Relaxed surfaces of ErTe2Ag (P3m1)

Miller indices refer to the conventional cell with roughly a = 4.3 Å, c = 7.1 Å. A slab's termination, or an adsorbate's site, needn't be the most stable one. Unless it was free, the lattice is the bulk crystal's, which may come from another functional.

A (0001) slab (4 Ag, 4 Er and 8 Te atoms), relaxed in r2SCAN+rVV10 with the first 8 atoms held:
16
Lattice="4.415 0 0 0 7.6471 0 0 0 29.8543" pbc="T T F"
Er 0 0 11.971
Er 2.208 3.824 11.971
Te 0 2.549 13.746
Te 2.208 6.373 13.746
Ag 2.208 1.275 14.927
Ag 0 5.098 14.927
Te 2.208 1.275 17.653
Te 0 5.098 17.653
Ag 2.208 3.732 9.097
Te 0 5.152 10.147
Te 2.208 1.212 10.257
Er 0 0.006 19.247
Er 2.208 3.774 19.368
Te 0 2.421 21.066
Te 2.208 6.623 21.157
Ag 0 5.081 21.296

A (11-20) slab (7 Ag, 7 Er and 14 Te atoms), relaxed in r2SCAN+rVV10:
28
Lattice="7.2872 0 0 0 7.6471 0 0 0 28.5251" pbc="T T F"
Te 1.407 1.316 7.352
Te 5.616 6.134 7.569
Er 7.174 3.751 8.157
Ag 3.271 7.219 8.496
Ag 2.804 2.366 9.47
Er 7.205 7.55 9.658
Te 1.836 5.07 9.875
Te 5.507 2.404 10.084
Te 1.732 1.263 11.964
Ag 2.997 6.425 12.109
Te 5.714 6.359 12.066
Er 7.269 3.808 12.157
Ag 2.874 2.382 14.263
Te 5.633 2.475 14.263
Te 1.833 5.045 14.263
Er 0.068 7.633 14.263
Er 7.269 3.808 16.368
Ag 2.997 6.425 16.416
Te 5.714 6.359 16.459
Te 1.732 1.263 16.561
Te 5.507 2.404 18.441
Te 1.836 5.07 18.65
Er 7.205 7.55 18.867
Ag 2.804 2.366 19.055
Ag 3.271 7.219 20.029
Er 7.174 3.751 20.368
Te 5.616 6.134 20.956
Te 1.407 1.316 21.173

A (0001) slab (2 Ag, 2 Er and 4 Te atoms), relaxed in r2SCAN+rVV10 with the first 4 atoms held:
8
Lattice="4.415 0 0 -2.2075 3.8235 0 0 0 27.129" pbc="T T F"
Te 0 2.549 11.021
Ag 2.208 1.275 12.202
Te 2.208 1.275 14.927
Er 0 0 16.533
Te 2.208 1.275 7.583
Er 0 0 9.108
Te 0 2.549 18.456
Ag 2.208 1.275 19.134

A (01-12) slab (6 Ag, 6 Er and 12 Te atoms), relaxed in r2SCAN+rVV10 with the first 8 atoms held:
24
Lattice="4.415 0 0 0 10.5632 0 0 0 29.1578" pbc="T T F"
Te 2.208 7.657 12.915
Ag 0 9.394 12.94
Er 0 5.509 13.322
Te 2.208 3.479 13.605
Ag 2.208 1.599 15.578
Te 0 10.425 15.553
Er 2.208 8.277 15.959
Te 0 6.247 16.242
Te 2.208 1.936 7.455
Te 2.208 8.5 7.958
Ag 0 3.285 8.266
Er 0 10.415 8.343
Ag 2.208 6.982 10.176
Te 0 5.075 10.272
Er 2.208 2.867 10.645
Te 0 0.837 11.105
Te 2.208 2.765 18.065
Ag 0 4.706 18.547
Er 0 0.513 18.626
Te 2.208 9.032 18.885
Ag 2.208 6.419 19.785
Er 2.208 3.213 20.933
Te 0 5.415 21.236
Te 0 1.269 21.499

A (01-11) slab (5 Ag, 5 Er and 10 Te atoms), relaxed in r2SCAN+rVV10 with the first 7 atoms held:
20
Lattice="4.415 0 0 -2.2075 8.2294 0 0 0 30.0894" pbc="T T F"
Ag 2.208 5.545 12.292
Te 2.208 1.505 14.412
Er 0 3.519 14.794
Te 2.208 5.684 15.098
Ag 0 7.321 15.678
Te 0 3.282 17.797
Er 2.208 5.295 18.18
Te -0.006 6.205 7.631
Te 2.205 2.018 8.31
Er 2.202 7.997 8.356
Ag -0.003 3.759 8.851
Er 2.206 1.847 11.305
Te 2.205 8.044 11.295
Te 0 3.956 11.753
Te 0.002 7.611 18.443
Ag 0.001 1.068 19.454
Ag 2.208 2.256 21.065
Te 2.206 5.025 21.242
Er 0 7.107 21.274
Te 0.001 0.804 22.244

A (01-13) slab (7 Ag, 7 Er and 14 Te atoms), relaxed in r2SCAN+rVV10 with the first 10 atoms held:
28
Lattice="4.415 0 0 -2.2075 13.5896 0 0 0 29.382" pbc="T T F"
Te 2.208 8.462 12.054
Er 0 6.434 12.869
Te 2.208 4.497 13.541
Ag 2.208 13.398 13.791
Te 0 11.689 14.104
Er 2.208 9.661 14.919
Te 0 7.725 15.591
Ag 2.208 3.036 15.841
Te 0 1.327 16.154
Er 0 12.889 16.97
Te 2.208 1.353 7.688
Ag 0 2.709 8.45
Te 0 11.169 9.099
Er 2.208 13.124 9.062
Te 0 5.133 9.58
Ag 2.208 6.359 10.456
Er 2.208 3.133 10.805
Te 0 1.236 11.505
Ag 0 10.371 11.671
Te 2.208 10.905 17.623
Te 2.208 4.686 18.027
Ag 0 6.616 18.171
Ag 2.208 8.524 19.026
Er 0 2.51 19.08
Te 2.208 0.592 19.642
Te 0 7.886 20.653
Er 2.208 5.654 20.767
Te 0 3.874 21.714

A (10-10) slab (4 Ag, 4 Er and 8 Te atoms), relaxed in r2SCAN+rVV10 with the first 5 atoms held:
16
Lattice="4.415 0 0 0 7.2872 0 0 0 29.2996" pbc="T T F"
Er 0 7.249 12.738
Te 2.208 1.737 14.013
Ag 0 2.918 15.287
Te 0 5.643 15.287
Er 2.208 7.249 16.562
Te 0 5.372 7.596
Er 2.208 6.653 9.051
Te 0 1.403 9.934
Ag 0 4.248 10.104
Ag 2.208 2.542 11.349
Te 2.208 5.353 11.719
Te 0 1.794 17.762
Te 2.208 5.538 18.979
Ag 2.208 2.791 19.491
Er 0 0.101 20.204
Te 2.208 1.306 21.769
